Relaxed structures: P63/mmc Mg(0001) on P6/mmm YSi2(10-11)

8 cells of Mg(0001) on 3 of YSi2(10-11), with [1-540] along [1-10-1]; the film is strained by −2.4% and −2.9% in the plane and +1.3% along its normal. The learned potential PET-MAD placed the film on the substrate, for up to three pairs of terminations. DFT then relaxed up to 6 Å on each side of the interface, with the rest of the substrate held and the rest of the film rigid, and the same atoms of each slab alone.

The strained slab of P63/mmc Mg(0001) alone (Mg40), relaxed in r2SCAN+rVV10:
40
Lattice="6.1 5.311 0 -6.1 5.311 0 0 0 24" pbc="T T F"
Mg -1.022 1.663 6.612
Mg -2.547 4.319 6.613
Mg 0.503 4.319 6.614
Mg 3.553 4.319 6.613
Mg -4.072 6.974 6.612
Mg -1.022 6.974 6.614
Mg 2.028 6.974 6.614
Mg 0.503 9.63 6.613
Mg 0.503 0.77 9.353
Mg -1.022 3.426 9.354
Mg 2.028 3.425 9.354
Mg -2.547 6.081 9.354
Mg 0.503 6.081 9.354
Mg 3.553 6.081 9.354
Mg -1.022 8.737 9.354
Mg 2.028 8.737 9.354
Mg -1.021 1.651 11.998
Mg -2.546 4.307 11.998
Mg 0.504 4.307 11.998
Mg 3.554 4.307 11.998
Mg -4.071 6.962 11.998
Mg -1.021 6.962 11.998
Mg 2.029 6.962 11.998
Mg 0.504 9.618 11.998
Mg 0.504 0.759 14.624
Mg -1.021 3.414 14.624
Mg 2.029 3.414 14.624
Mg -2.546 6.07 14.624
Mg 0.504 6.07 14.624
Mg 3.554 6.07 14.624
Mg -1.021 8.725 14.624
Mg 2.029 8.725 14.624
Mg -1.022 1.651 17.273
Mg -2.547 4.307 17.273
Mg 0.502 4.307 17.273
Mg 3.553 4.307 17.273
Mg -4.072 6.962 17.273
Mg -1.022 6.962 17.273
Mg 2.028 6.962 17.273
Mg 0.502 9.618 17.273
